Relaxed point defects in TlKSnSe5 (I4/mcm)

Each is one defect in a periodic cell, named by the atoms that it adds and removes. Nearby atoms may have rearranged, and its site needn't be the most stable one. Unless it was free, the lattice is the bulk crystal's, which may come from another functional.

Tl in place of one Sn atom (K8Se40Sn7Tl9, charge -1), relaxed in r2SCAN+rVV10:
64
Lattice="-7.9124 -7.9124 0 7.9124 -7.9124 0 0 0 14.0264" pbc="T T T"
Se -0.007 -11.873 0.03
K 3.944 -11.848 0
Se -3.958 -7.907 0.003
Se 3.957 -7.907 0.01
Se -0.002 -3.953 0.008
Se -1.397 -13.272 1.679
Se 1.393 -10.478 1.774
Se -5.329 -6.527 1.821
Se 2.595 -6.529 1.82
Se -1.367 -5.337 1.82
Se -2.571 -9.288 1.887
Se 5.337 -9.282 1.888
Se 1.382 -2.577 1.89
Tl 0 -15.69 3.504
Tl -3.845 -11.882 3.502
Tl 0.002 -11.923 3.512
Tl 3.845 -11.882 3.507
Tl -0.002 -7.999 3.505
Sn -3.954 -7.885 3.506
Sn 3.956 -7.883 3.508
Sn 0 -3.983 3.503
Se -5.338 -9.283 5.12
Se 2.571 -9.289 5.119
Se -1.383 -2.574 5.112
Se -1.398 -10.471 5.233
Se -2.592 -6.529 5.187
Se 5.335 -6.522 5.179
Se 1.368 -5.337 5.183
Se 1.408 -13.281 5.327
K -3.943 -11.85 7.01
Se 0.008 -11.871 6.986
K -7.903 -7.911 7.014
Se -3.955 -7.909 7.007
K -0.018 -7.922 7.012
Se 3.959 -7.911 7.017
K -3.951 -3.961 7.016
Se 0.002 -3.951 7
Se -5.324 -9.289 8.832
Se 2.6 -9.275 8.82
Se -1.363 -2.573 8.83
Se 1.392 -13.25 8.922
Se -1.386 -10.469 8.877
Se -2.578 -6.532 8.893
Se 5.326 -6.544 8.886
Se 1.378 -5.322 8.889
Tl 0.002 -15.816 10.518
Tl -3.926 -11.84 10.517
Sn 0.002 -11.836 10.523
Tl 3.929 -11.839 10.519
Tl 0 -7.962 10.517
Sn -3.954 -7.936 10.514
Sn 3.958 -7.935 10.531
Sn 0 -3.927 10.518
Se -1.396 -13.258 12.107
Se 1.398 -10.457 12.147
Se -5.327 -6.54 12.149
Se 2.575 -6.529 12.142
Se -1.379 -5.327 12.142
Se -2.591 -9.282 12.209
Se 5.329 -9.294 12.204
Se 1.368 -2.572 12.202
K 0.02 -7.924 14.025
K 7.902 -7.914 14.022
K 3.956 -3.96 14.021

Tl in place of one Sn atom (K8Se40Sn7Tl9, charge -3), relaxed in r2SCAN+rVV10:
64
Lattice="-7.9124 -7.9124 0 7.9124 -7.9124 0 0 0 14.0264" pbc="T T T"
Se -0.014 -11.883 0.008
K 0.006 -7.852 0.007
Se 3.955 -7.91 0.037
K -3.875 -3.955 0.016
Se -0.018 -3.97 0.02
Se -1.4 -13.289 1.657
Se 1.404 -10.477 1.733
Se -2.569 -9.306 1.839
Se -5.344 -6.502 1.8
Se 5.333 -9.255 1.914
Se 2.596 -6.53 1.851
Se 1.346 -2.612 1.91
Se -1.481 -5.447 2.016
Tl 0.066 -15.733 3.514
Tl 0.021 -11.928 3.471
Tl 3.864 -11.882 3.498
Tl -3.875 -11.822 3.506
Tl -0.009 -8.009 3.491
Sn -3.893 -7.822 3.458
Sn -0.036 -4.029 3.51
Sn 3.952 -7.871 3.559
Se -2.41 -6.373 4.875
Se -5.26 -9.206 5.109
Se -1.367 -2.56 5.133
Se -1.388 -10.499 5.213
Se 2.579 -9.292 5.17
Se 5.338 -6.496 5.208
Se 1.381 -5.336 5.207
Se 1.404 -13.274 5.336
Se 0.015 -11.881 6.976
K -3.993 -11.71 7.03
K -7.789 -7.94 7.04
Se -3.933 -7.892 6.967
K -0.179 -7.888 6.979
Se 3.957 -7.911 7.042
K -3.878 -4.118 6.99
Se -0.001 -3.956 7.005
Se 2.607 -9.286 8.824
Se -1.379 -2.573 8.825
Se 1.399 -13.245 8.93
Se -1.405 -10.454 8.894
Se -2.619 -6.575 8.915
Se 5.317 -6.537 8.888
Se 1.361 -5.338 8.883
Se -5.51 -9.45 9.046
Tl -3.974 -11.831 10.523
Sn -0.009 -11.832 10.522
Sn -4.035 -8.006 10.469
Tl -0.058 -7.902 10.512
Sn 3.96 -7.938 10.539
Tl -3.932 -3.983 10.521
Sn 0.05 -3.867 10.528
Tl 0.014 -0.022 10.53
Se 1.479 -2.458 12.046
Se -1.39 -13.249 12.132
Se -5.32 -6.54 12.147
Se 2.562 -6.542 12.148
Se 1.387 -10.458 12.152
Se -2.612 -9.278 12.215
Se 5.328 -9.296 12.222
Se -1.332 -5.281 12.156
Se -3.955 -7.916 13.98
K 3.855 -3.96 14.013
K 0.03 -0.077 14.019

Tl in place of one Se atom (K8Se39Sn8Tl9, charge +1), loosely relaxed in r2SCAN+rVV10:
64
Lattice="-7.9124 -7.9124 0 7.9124 -7.9124 0 0 0 14.0264" pbc="T T T"
Se -3.95 -7.933 0.002
K -3.899 -3.949 0
Se -5.303 -6.534 1.801
Se 2.582 -6.522 1.846
Se -1.376 -5.311 1.823
Se -1.374 -13.205 1.911
Se 1.397 -10.476 1.932
Se -2.555 -9.299 1.865
Se 5.331 -9.274 1.87
Se 1.376 -2.56 1.893
Tl -7.886 -7.93 3.507
Sn -3.941 -7.883 3.499
Tl 0.01 -7.857 3.521
Sn 3.936 -7.906 3.508
Tl -3.921 -3.966 3.516
Sn -0.005 -3.966 3.504
Tl 3.909 -3.951 3.527
Sn 0.048 -11.863 3.602
Se -5.335 -9.273 5.119
Se -1.396 -2.56 5.109
Se 1.391 -13.27 5.214
Se -1.385 -10.474 5.157
Se 2.579 -9.289 5.158
Se -2.593 -6.524 5.19
Se 5.326 -6.544 5.164
Se 1.348 -5.307 5.213
Se -0.005 -11.863 7.011
K 3.965 -11.854 7.017
Se -3.973 -7.898 7.013
K 0.018 -7.908 7.011
Se 3.953 -7.91 7.003
K 7.898 -7.92 7.01
K 3.957 -3.976 7.009
Se -0.016 -3.939 7.003
Se -1.384 -10.482 8.805
Se -5.327 -9.292 8.838
Se 5.339 -6.545 8.848
Se -1.399 -2.557 8.848
Se 1.396 -13.267 8.876
Se 2.577 -9.293 8.868
Se -2.586 -6.537 8.913
Se 1.36 -5.316 8.872
Sn -0.037 -11.892 10.429
Sn -3.953 -7.957 10.529
Tl -0.022 -7.895 10.498
Sn 3.977 -7.918 10.5
Tl -3.92 -3.948 10.517
Sn -0.012 -3.919 10.5
Tl 3.925 -3.946 10.492
Tl -0.01 -0.06 10.503
Se -1.411 -13.259 12.092
Se 1.339 -10.495 12.108
Se 2.572 -6.533 12.109
Se -1.386 -5.309 12.138
Se -2.585 -9.328 12.225
Se 5.306 -9.283 12.212
Se -5.326 -6.56 12.165
Se 1.352 -2.56 12.179
Tl -0.123 -11.744 14.02
Se 3.953 -7.912 14.017
K 0.033 -7.723 14.019
K 3.756 -3.99 14.019
Se -0.015 -3.931 14.016
K -0.013 -0.058 14.023

Tl in place of one Se atom (K8Se39Sn8Tl9, charge -1), relaxed in r2SCAN+rVV10:
64
Lattice="-7.9124 -7.9124 0 7.9124 -7.9124 0 0 0 14.0264" pbc="T T T"
K 3.937 -11.837 0.002
Tl -0.728 -11.141 0.002
Se -3.983 -7.884 0.007
Se 2.599 -6.554 1.847
Se -5.334 -6.527 1.825
Se -1.368 -5.343 1.817
Se -2.606 -9.254 1.89
Se 5.341 -9.298 1.878
Se 1.376 -2.589 1.877
Se -1.35 -13.369 1.961
Se 1.469 -10.439 2.004
Tl -0.005 -15.796 3.522
Tl -3.881 -11.929 3.503
Sn 0.057 -11.925 3.485
Tl 3.935 -11.879 3.518
Tl 0.043 -7.973 3.51
Sn -3.969 -7.872 3.543
Sn 3.963 -7.919 3.526
Sn 0.013 -4.004 3.502
Se -1.346 -10.528 5.131
Se -5.335 -9.308 5.137
Se -1.366 -2.61 5.131
Se 1.41 -13.274 5.2
Se 2.589 -9.301 5.167
Se 5.333 -6.552 5.193
Se -2.585 -6.529 5.211
Se 1.387 -5.351 5.184
K -3.941 -11.87 7.01
Se 0.026 -11.896 7.009
K -7.9 -7.922 7.003
Se -3.946 -7.936 7.022
K -0.002 -7.923 7.004
Se 3.961 -7.92 7.008
K -3.954 -3.96 7.015
Se 0.02 -3.978 7.007
Se -1.333 -10.526 8.828
Se -5.322 -9.309 8.823
Se 2.594 -9.293 8.826
Se 5.344 -6.55 8.849
Se -1.347 -2.587 8.816
Se 1.402 -13.286 8.869
Se -2.57 -6.555 8.872
Se 1.39 -5.346 8.898
Tl -3.871 -11.884 10.505
Sn 0.032 -11.904 10.535
Tl 3.945 -11.837 10.495
Tl 0.033 -8.02 10.507
Sn -3.967 -7.934 10.499
Sn 3.985 -7.945 10.491
Tl 7.893 -7.916 10.5
Sn 0.011 -3.937 10.511
Se -1.432 -13.338 12.014
Se 1.493 -10.511 12.057
Se -5.345 -6.526 12.136
Se 2.591 -6.547 12.106
Se -1.382 -5.332 12.127
Se -2.608 -9.273 12.208
Se 5.332 -9.296 12.2
Se 1.364 -2.572 12.197
Se 3.966 -7.923 14.022
K 7.879 -7.889 14.017
K 0.101 -7.76 14.006
K 3.8 -4.054 14.016
Se -0.008 -3.952 14.021

Tl in place of one Se atom (K8Se39Sn8Tl9, charge -3), loosely relaxed in r2SCAN+rVV10:
64
Lattice="-7.9124 -7.9124 0 7.9124 -7.9124 0 0 0 14.0264" pbc="T T T"
Tl -0.757 -11.106 0.01
Se -4.006 -7.852 0.008
K 0.302 -7.723 0.034
K 3.77 -4.264 0.04
Se -5.351 -6.484 1.802
Se -1.4 -5.33 1.797
Se 1.362 -2.555 1.842
Se -2.631 -9.225 1.888
Se 5.27 -9.22 1.911
Se -1.353 -13.335 1.978
Se 1.455 -10.423 2.022
Se 2.358 -6.314 2.232
Tl -3.888 -11.867 3.532
Sn 0.058 -11.908 3.522
Tl 3.984 -11.78 3.513
Tl -0.017 -7.948 3.544
Tl 7.815 -7.915 3.511
Sn -4.001 -7.832 3.532
Sn 3.889 -7.84 3.509
Sn 0.024 -4.008 3.47
Se 1.448 -5.393 5.036
Se -5.36 -9.277 5.132
Se 1.424 -13.283 5.198
Se -1.337 -10.524 5.19
Se 2.582 -9.283 5.182
Se -2.612 -6.509 5.223
Se 5.321 -6.536 5.202
Se -1.315 -2.654 5.173
Se 0.035 -11.903 7.025
Se -3.952 -7.936 7.027
Se 3.959 -7.915 6.993
K 0.04 -7.828 7.01
Se 0.052 -4.014 6.978
K 3.887 -3.99 7.012
K -3.918 -3.941 7.021
K -0.01 -0.049 7.004
Se -1.318 -10.537 8.822
Se -5.319 -9.322 8.83
Se 2.598 -9.314 8.79
Se 5.364 -6.549 8.819
Se 1.409 -13.301 8.858
Se -2.567 -6.574 8.876
Se 1.383 -5.342 8.926
Se -1.44 -2.503 8.903
Sn 0.048 -11.922 10.532
Tl 3.991 -11.827 10.483
Tl 0.087 -8.009 10.52
Sn 4.088 -8.049 10.464
Sn -3.983 -7.93 10.517
Tl 4.022 -4.03 10.511
Sn -0.042 -3.892 10.478
Tl -0.035 -0.055 10.486
Se 5.522 -9.482 11.947
Se -1.425 -13.33 12.023
Se 1.485 -10.516 12.065
Se 2.654 -6.616 12.053
Se -1.355 -5.354 12.128
Se -2.627 -9.274 12.214
Se -5.352 -6.513 12.164
Se 1.384 -2.602 12.198
K 3.984 -11.661 14.003
K 7.705 -7.919 13.983
Se 3.837 -7.8 13.96
Se 0.001 -3.954 13.995

Sn in place of one K atom (K7Se40Sn9Tl8, charge +1), relaxed in r2SCAN+rVV10:
64
Lattice="-7.9124 -7.9124 0 7.9124 -7.9124 0 0 0 14.0264" pbc="T T T"
Se 3.869 -7.858 0.002
Sn 6.776 -7.65 0.038
Se -0.037 -3.927 0.005
Se -1.481 -13.174 1.799
Se 1.388 -10.537 1.847
Se -5.328 -6.562 1.785
Se 2.681 -6.525 1.753
Se -1.359 -5.372 1.837
Se -2.551 -9.287 1.891
Se 1.325 -2.569 1.862
Se 5.369 -9.353 1.953
Tl -7.792 -7.924 3.424
Sn 0.031 -11.925 3.511
Tl -3.967 -11.808 3.527
Sn -3.927 -7.868 3.486
Tl 0.008 -7.932 3.509
Tl -3.947 -4.057 3.51
Sn 0.043 -4.04 3.503
Sn 4.016 -7.861 3.551
Se -1.338 -10.511 5.134
Se -5.315 -9.264 5.111
Se 2.62 -9.284 5.112
Se 1.448 -5.41 5.102
Se 1.403 -13.283 5.166
Se -2.548 -6.533 5.187
Se 5.379 -6.498 5.201
Se -1.308 -2.642 5.179
Se 0.035 -11.87 7.007
K -7.899 -7.912 7.01
Se -3.916 -7.891 6.998
K 0.065 -7.862 7.012
Se 4.007 -7.875 7.016
K -3.951 -3.952 7.003
Se 0.016 -3.951 7.017
K 3.9 -3.965 7.006
Se -1.328 -10.518 8.814
Se -5.303 -9.274 8.825
Se 2.633 -9.283 8.842
Se -1.306 -2.632 8.776
Se 1.417 -13.27 8.903
Se -2.545 -6.533 8.877
Se 5.371 -6.508 8.88
Se 1.449 -5.381 8.989
Sn 0.032 -11.874 10.504
Tl -3.965 -11.761 10.494
Tl 0.008 -7.963 10.507
Sn -3.936 -7.92 10.508
Sn 4.021 -7.931 10.485
Tl -3.934 -4.002 10.498
Sn 0.03 -3.959 10.536
Tl -7.806 -7.963 10.579
Se -1.458 -13.192 12.146
Se 5.394 -9.359 12.132
Se -1.379 -5.361 12.123
Se 1.386 -10.534 12.22
Se -2.559 -9.279 12.168
Se -5.332 -6.563 12.157
Se 2.658 -6.532 12.181
Se 1.299 -2.533 12.233
Se -0.01 -11.811 14.015
K -4.033 -11.667 14.014
Se -3.968 -7.915 14.012
K -0.081 -7.915 14.019
K -3.906 -4.04 14.017

Sn in place of one K atom (K7Se40Sn9Tl8, charge -1), loosely relaxed in r2SCAN+rVV10:
64
Lattice="-7.9124 -7.9124 0 7.9124 -7.9124 0 0 0 14.0264" pbc="T T T"
Se -0.007 -11.852 0.022
Se -3.941 -7.919 0.009
K 0.054 -7.852 0.033
K 3.836 -4.009 0.049
Se -1.436 -13.168 1.834
Se -5.296 -6.533 1.781
Se -1.428 -5.333 1.823
Se 1.315 -2.528 1.843
Se 1.358 -10.491 1.905
Se -2.561 -9.302 1.903
Se 5.216 -9.31 2.044
Se 2.256 -6.224 2.23
Tl 0.008 -15.802 3.301
Sn -0.03 -11.868 3.546
Sn -3.939 -7.864 3.491
Sn 3.808 -7.729 3.5
Tl -3.971 -4.007 3.52
Sn 0.037 -4.03 3.459
Tl -3.994 -11.802 3.562
Tl -0.052 -7.885 3.557
Se 2.581 -9.27 5.134
Se -5.354 -9.224 5.121
Se 1.349 -13.264 5.173
Se -1.375 -10.49 5.223
Se -2.592 -6.524 5.222
Se 5.304 -6.496 5.183
Se 1.374 -5.326 5.184
Se -1.314 -2.648 5.16
Se 0.011 -11.87 7.022
Se -3.943 -7.892 7.016
K 0.065 -7.869 7.023
Se 3.985 -7.902 6.964
K -3.912 -3.961 6.991
Se 0.017 -3.969 6.961
K 3.903 -3.957 7.024
K -0.028 -0.043 6.974
Se -1.336 -10.501 8.831
Se 2.631 -9.374 8.774
Se 5.408 -6.551 8.844
Se -1.388 -2.568 8.847
Se 1.402 -13.274 8.896
Se -5.291 -9.298 8.867
Se -2.525 -6.571 8.894
Se 1.442 -5.375 8.929
Sn 4.138 -8.113 10.397
Tl -3.938 -11.852 10.502
Sn 0.039 -11.86 10.511
Sn -3.889 -7.969 10.548
Tl 0.093 -7.968 10.514
Tl -3.945 -4.062 10.472
Sn 0.006 -3.936 10.461
Tl -7.764 -7.961 10.596
Se 5.615 -9.603 11.859
Se 2.777 -6.631 12.023
Se -1.327 -5.383 12.102
Se -1.403 -13.201 12.157
Se 1.399 -10.517 12.215
Se -2.533 -9.336 12.219
Se -5.271 -6.572 12.18
Se 1.372 -2.622 12.202
Sn 6.422 -7.939 13.891
Se 3.761 -7.761 13.943
K 4.016 -11.79 13.993
Se -0.01 -3.934 13.987

Sn in place of one K atom (K7Se40Sn9Tl8, charge -3), loosely relaxed in r2SCAN+rVV10:
64
Lattice="-7.9124 -7.9124 0 7.9124 -7.9124 0 0 0 14.0264" pbc="T T T"
Se -3.919 -7.926 0.035
Se 3.985 -8.164 0.138
K 3.962 -4.06 0.052
Se -5.25 -6.563 1.744
Se -1.424 -5.306 1.792
Se 1.361 -2.565 1.825
Se 1.342 -10.505 1.88
Se -2.559 -9.275 1.917
Se -1.547 -13.326 2.003
Se 2.317 -6.255 2.096
Se 5.176 -9.346 2.236
Tl 0.006 -15.797 3.279
Sn 0.068 -4.045 3.446
Sn -0.044 -11.916 3.483
Tl 3.828 -11.897 3.521
Tl -3.98 -11.822 3.545
Sn -3.932 -7.85 3.536
Tl -0.019 -7.897 3.507
Sn 3.755 -7.701 3.569
Se 1.358 -13.311 5.059
Se -1.359 -10.408 5.065
Se -5.343 -9.223 5.142
Se -1.312 -2.65 5.14
Se 2.523 -9.209 5.237
Se -2.588 -6.473 5.23
Se 1.455 -5.288 5.155
Se 5.273 -6.476 5.256
K 0.035 -15.771 6.963
K 3.886 -11.853 6.991
K -3.874 -11.738 7.014
Se -0.013 -11.65 7.014
Se -3.956 -7.831 7.048
Se 3.968 -7.844 7.008
K 0.114 -7.621 6.977
Se 0.029 -3.906 6.966
Se -1.282 -10.091 8.452
Se 1.319 -13.117 8.814
Se -1.362 -2.573 8.779
Se -5.238 -9.298 8.875
Se 2.616 -9.317 8.895
Se -2.55 -6.517 8.911
Se 5.411 -6.467 8.872
Se 1.485 -5.314 8.948
Sn -0.494 -11.912 10.402
Tl 3.681 -11.938 10.485
Tl 0.165 -8.085 10.517
Sn 4.144 -8.026 10.468
Tl -7.709 -7.817 10.511
Sn -0.016 -3.925 10.463
Sn -3.842 -7.975 10.569
Tl 3.952 -4.036 10.562
Se 5.727 -9.58 11.701
Se -1.347 -5.368 12.095
Se 1.22 -10.737 12.232
Se -2.47 -9.389 12.175
Se 2.826 -6.769 12.245
Se -5.266 -6.587 12.171
Se 1.396 -2.617 12.173
Se -1.452 -13.657 12.516
Se -0.063 -12.085 13.947
Sn 6.642 -8.096 13.874
K 4.022 -11.667 13.954
K 0.095 -7.928 14.018
Se 0.01 -3.944 13.972

Sn in place of one Tl atom (K8Se40Sn9Tl7, charge -1), loosely relaxed in r2SCAN+rVV10:
64
Lattice="-7.9124 -7.9124 0 7.9124 -7.9124 0 0 0 14.0264" pbc="T T T"
K -3.871 -11.877 0.01
Se 3.976 -7.863 0.023
Se 0.059 -3.901 0.037
Se -5.351 -6.508 1.801
Se 2.558 -6.522 1.788
Se -1.346 -5.273 1.819
Se -1.377 -13.414 1.893
Se 1.434 -10.408 1.915
Se -2.614 -9.274 1.893
Se 1.405 -2.533 1.914
Se 5.412 -9.225 1.964
Sn -0.011 -11.877 3.401
Sn -4.053 -7.906 3.505
Tl -0.065 -7.861 3.507
Sn 3.864 -7.894 3.538
Sn 7.426 -7.535 3.498
Tl -3.943 -4.006 3.51
Tl 3.977 -4.032 3.504
Sn 0.026 -3.938 3.525
Se 1.263 -13.362 5.081
Se -1.379 -10.515 5.087
Se -5.396 -9.34 5.116
Se 5.422 -6.606 5.112
Se 2.474 -9.326 5.174
Se -2.674 -6.554 5.191
Se 1.383 -5.344 5.178
Se -1.382 -2.589 5.172
Se -0.035 -11.918 6.932
K 3.866 -11.77 7.043
Se 3.656 -8.149 7.028
Se -4.021 -7.994 6.991
K 0.073 -7.884 7.045
K 3.989 -4.068 7.001
Se -0.009 -3.956 7.046
K -0.012 -0.076 7.032
Se -1.359 -10.494 8.725
Se 1.382 -13.298 8.822
Se -5.339 -9.373 8.829
Se -2.635 -6.579 8.84
Se -1.353 -2.603 8.847
Se 5.277 -6.628 8.894
Se 1.401 -5.331 8.947
Se 2.38 -9.46 9.256
Sn 0.03 -11.837 10.412
Tl -3.86 -11.922 10.518
Sn -3.991 -7.975 10.493
Tl -0.105 -7.859 10.523
Tl 7.836 -7.869 10.515
Tl -3.869 -4.015 10.524
Sn 3.958 -7.96 10.558
Sn 0.038 -3.915 10.567
Se 1.518 -10.333 11.815
Se -5.336 -6.533 12.118
Se -1.229 -13.116 12.199
Se -2.609 -9.293 12.193
Se 5.367 -9.282 12.239
Se 2.601 -6.543 12.217
Se -1.342 -5.294 12.211
Se 1.438 -2.558 12.213
Se 0.154 -11.68 13.923
K 3.849 -11.789 13.999
K 0.006 -8.034 14.002
K -7.831 -7.909 13.996
Se -3.976 -7.875 14.013

Sn in place of one Tl atom (K8Se40Sn9Tl7, charge -3), loosely relaxed in r2SCAN+rVV10:
64
Lattice="-7.9124 -7.9124 0 7.9124 -7.9124 0 0 0 14.0264" pbc="T T T"
Se 0.075 -3.933 0.007
Se 4.024 -7.963 0.08
Se 1.414 -10.374 1.819
Se 2.688 -6.53 1.844
Se -1.35 -5.293 1.81
Se -1.29 -13.355 1.904
Se -2.559 -9.29 1.947
Se 5.402 -9.301 1.913
Se -5.569 -6.469 1.935
Se 1.436 -2.569 1.889
Sn -4.074 -7.861 3.43
Sn -0.002 -15.243 3.499
Tl -3.87 -11.934 3.523
Tl 3.878 -11.931 3.478
Sn -0.001 -11.788 3.488
Tl 0.003 -7.82 3.502
Sn 0.004 -3.916 3.506
Sn 4.08 -7.856 3.571
Se 1.288 -13.347 5.083
Se -5.402 -9.302 5.085
Se 2.563 -9.287 5.056
Se 5.58 -6.468 5.064
Se -1.429 -2.57 5.119
Se -1.4 -10.377 5.179
Se -2.686 -6.534 5.159
Se 1.356 -5.295 5.2
Se -4.023 -7.964 6.92
K -3.781 -11.951 7.033
K 3.788 -11.757 7.016
Se -0.204 -11.607 6.995
Se -0.072 -3.939 7.006
K -0.058 -0.075 7.017
Se 3.809 -8.06 7.078
K 0.144 -8.02 7.069
Se -5.365 -9.384 8.752
Se -2.614 -6.559 8.768
Se 1.359 -5.292 8.849
Se -1.427 -2.589 8.846
Se 1.296 -13.241 8.854
Se 5.229 -6.717 8.875
Se -1.533 -10.32 9.155
Se 2.422 -9.484 9.254
Sn -3.95 -8.02 10.391
Tl -0.004 -15.725 10.514
Sn -0.002 -11.841 10.504
Tl -0.004 -7.799 10.518
Tl -3.966 -4.108 10.511
Tl 3.971 -4.106 10.521
Sn 0.005 -3.905 10.517
Sn 3.948 -8.019 10.64
Se -2.429 -9.477 11.797
Se 1.522 -10.333 11.876
Se -1.284 -13.229 12.18
Se -5.232 -6.714 12.16
Se -1.352 -5.289 12.186
Se 1.433 -2.588 12.19
Se 5.364 -9.384 12.279
Se 2.611 -6.557 12.261
Se -3.823 -8.052 13.939
K 3.791 -11.952 13.996
K -3.789 -11.767 14.017
Se 0.206 -11.615 14.019
K -0.136 -8.017 13.968
K 0.057 -0.078 14.012

Sn in place of one Tl atom (K8Se40Sn9Tl7, charge -2, atomic moments summing to 0.6 μB), relaxed in r2SCAN+rVV10:
64
Lattice="-7.9124 -7.9124 0 7.9124 -7.9124 0 0 0 14.0264" pbc="T T T"
Se 0.045 -3.927 0.007
Se 3.995 -7.913 0.059
Se 1.4 -10.425 1.825
Se 2.648 -6.515 1.846
Se -1.353 -5.299 1.822
Se -1.305 -13.361 1.893
Se -2.601 -9.256 1.892
Se 5.416 -9.252 1.922
Se -5.477 -6.479 1.918
Se 1.414 -2.553 1.877
Sn -0.145 -15.35 3.494
Tl -3.899 -11.874 3.508
Tl 3.952 -11.865 3.489
Sn 0.007 -11.827 3.464
Sn -4.03 -7.857 3.484
Tl 0.014 -7.869 3.506
Sn 0.022 -3.93 3.5
Sn 4.03 -7.848 3.564
Se 1.327 -13.368 5.044
Se 5.598 -6.482 5.023
Se -1.366 -10.46 5.135
Se -5.386 -9.295 5.1
Se 2.568 -9.271 5.074
Se -1.379 -2.562 5.13
Se -2.645 -6.523 5.188
Se 1.378 -5.315 5.18
Se -0.051 -11.869 7.003
K 3.832 -11.716 7.025
Se -3.997 -7.948 6.965
K 4.046 -4.107 7.008
Se -0.019 -3.95 7.013
K -0.062 -0.062 7.043
K 0.155 -7.975 7.05
Se 3.864 -7.964 7.099
Se -5.338 -9.364 8.785
Se -2.614 -6.557 8.811
Se -1.393 -2.606 8.839
Se 1.328 -13.269 8.861
Se -1.433 -10.436 8.898
Se 5.238 -6.679 8.889
Se 1.375 -5.331 8.884
Se 2.405 -9.467 9.226
Sn -3.937 -8.011 10.445
Tl -3.902 -11.921 10.514
Sn -0.013 -11.823 10.492
Tl -0.054 -7.887 10.519
Tl 7.863 -7.894 10.517
Tl -3.939 -4.014 10.518
Sn 0.006 -3.941 10.526
Sn 3.911 -8 10.619
Se 1.484 -10.365 11.931
Se -2.519 -9.388 12.03
Se -5.318 -6.615 12.094
Se -1.307 -13.22 12.158
Se 2.585 -6.539 12.247
Se -1.364 -5.311 12.187
Se 1.404 -2.587 12.189
Se 5.342 -9.342 12.271
K 3.846 -11.926 13.999
K -3.856 -11.829 14.021
Se 0.15 -11.705 13.987
K -0.058 -7.984 13.998
K -7.849 -7.941 13.993
Se -3.973 -7.927 13.97

Sn in place of one Se atom (K8Se39Sn9Tl8, charge -2), loosely relaxed in r2SCAN+rVV10:
64
Lattice="-7.9124 -7.9124 0 7.9124 -7.9124 0 0 0 14.0264" pbc="T T T"
Se -3.771 -8.094 0.036
K 0.167 -7.721 0.038
Se -0.015 -3.954 0.041
K 3.787 -4.031 0.048
Se -5.3 -6.592 1.744
Se 5.305 -9.264 1.849
Se -1.372 -5.293 1.804
Se -1.524 -13.303 1.947
Se 2.585 -6.505 1.868
Se 1.32 -2.581 1.892
Se 1.38 -10.379 1.963
Se -2.582 -9.293 2.062
Sn -0.054 -11.873 3.447
Tl -0.011 -15.769 3.475
Tl 3.899 -11.888 3.467
Tl -0.019 -7.889 3.542
Sn 3.946 -7.884 3.524
Sn -4.009 -7.829 3.586
Sn -0.028 -3.98 3.554
Tl 3.929 -3.953 3.554
Se 1.339 -13.221 5.128
Se -1.397 -10.475 5.133
Se -5.463 -9.262 5.093
Se 2.544 -9.285 5.107
Se -2.598 -6.396 5.117
Se -1.423 -2.564 5.132
Se 5.296 -6.517 5.216
Se 1.35 -5.336 5.22
Se -0.003 -11.861 6.944
K -4.023 -11.799 7.024
K 3.953 -11.838 6.994
Se 3.93 -7.871 7.01
K 7.824 -7.888 6.981
K -0.08 -7.835 7.018
Se -4.046 -7.887 7.09
Se -0.017 -3.962 7.054
Se -5.44 -9.24 8.637
Se 1.418 -13.282 8.793
Se -1.36 -10.475 8.805
Se 2.57 -9.275 8.806
Se -2.65 -6.53 8.769
Se 5.324 -6.508 8.889
Se 1.369 -5.312 8.907
Se -1.361 -2.578 8.868
Sn 0.062 -11.882 10.423
Tl -0.065 -8.002 10.543
Sn 3.973 -7.959 10.479
Tl -7.709 -7.912 10.475
Tl -3.948 -4.145 10.478
Tl -3.843 -11.748 10.555
Sn -3.707 -8.272 10.554
Sn 0.007 -3.926 10.559
Se -1.405 -13.349 11.901
Se 1.524 -10.483 11.982
Se -5.197 -6.674 12.141
Se 2.587 -6.506 12.057
Se -1.391 -5.359 12.136
Se 5.31 -9.283 12.217
Se 1.394 -2.542 12.189
Se -2.054 -9.735 12.848
Sn -0.241 -11.603 13.902
K -0.012 -15.746 13.973
K 3.901 -11.893 13.985
Se 3.956 -7.9 13.999

Sn in place of one Se atom (K8Se39Sn9Tl8, charge -4), loosely relaxed in r2SCAN+rVV10:
64
Lattice="-7.9124 -7.9124 0 7.9124 -7.9124 0 0 0 14.0264" pbc="T T T"
Se 3.957 -7.877 0.01
K 0.382 -7.748 0.029
Se -3.787 -8.101 0.053
K 3.737 -4.281 0.052
Se -0.015 -3.961 0.062
Se -5.309 -6.567 1.671
Se 5.145 -9.104 1.843
Se -1.4 -5.274 1.802
Se -1.593 -13.225 1.926
Se 1.277 -2.551 1.889
Se 1.318 -10.343 1.985
Se -2.647 -9.248 2.073
Se 2.293 -6.256 2.225
Sn -0.125 -11.824 3.47
Tl 3.877 -11.759 3.458
Tl 7.764 -7.852 3.471
Sn -4.078 -7.768 3.584
Tl -0.073 -7.84 3.573
Sn 3.802 -7.738 3.572
Sn -0.031 -3.986 3.576
Tl 3.858 -3.897 3.588
Se 1.304 -13.21 5.086
Se -5.52 -9.203 5.105
Se -2.667 -6.326 5.116
Se -1.466 -2.517 5.068
Se -1.439 -10.446 5.187
Se 2.498 -9.27 5.154
Se 5.288 -6.462 5.244
Se 1.365 -5.347 5.193
Se -0.013 -11.854 6.957
K 3.992 -11.796 7.002
K 7.826 -7.946 7.008
K -0.045 -7.801 7.016
K 3.856 -3.919 7.033
Se -4.014 -7.864 7.102
Se 3.921 -7.879 7.057
Se -0.021 -3.942 7.075
Se 1.421 -13.267 8.747
Se -5.318 -9.256 8.698
Se -2.606 -6.532 8.748
Se -1.338 -10.483 8.808
Se 2.616 -9.284 8.802
Se 5.338 -6.546 8.872
Se 1.293 -5.23 8.872
Se -1.403 -2.542 8.892
Sn 0.094 -11.885 10.427
Sn 4.112 -8.079 10.535
Tl 0.029 -7.963 10.528
Tl -7.676 -7.938 10.47
Tl -3.923 -4.154 10.472
Tl -3.886 -11.827 10.557
Sn -3.635 -8.215 10.623
Sn -0.073 -3.851 10.592
Se -1.386 -13.39 11.855
Se 1.562 -10.446 11.943
Se 5.629 -9.576 11.859
Se 2.621 -6.541 11.897
Se -5.219 -6.64 12.143
Se -1.371 -5.409 12.154
Se 1.433 -2.559 12.208
Se -2.006 -9.877 12.973
Sn -0.164 -11.723 13.916
K 3.967 -11.683 13.962
K 7.696 -7.89 13.957
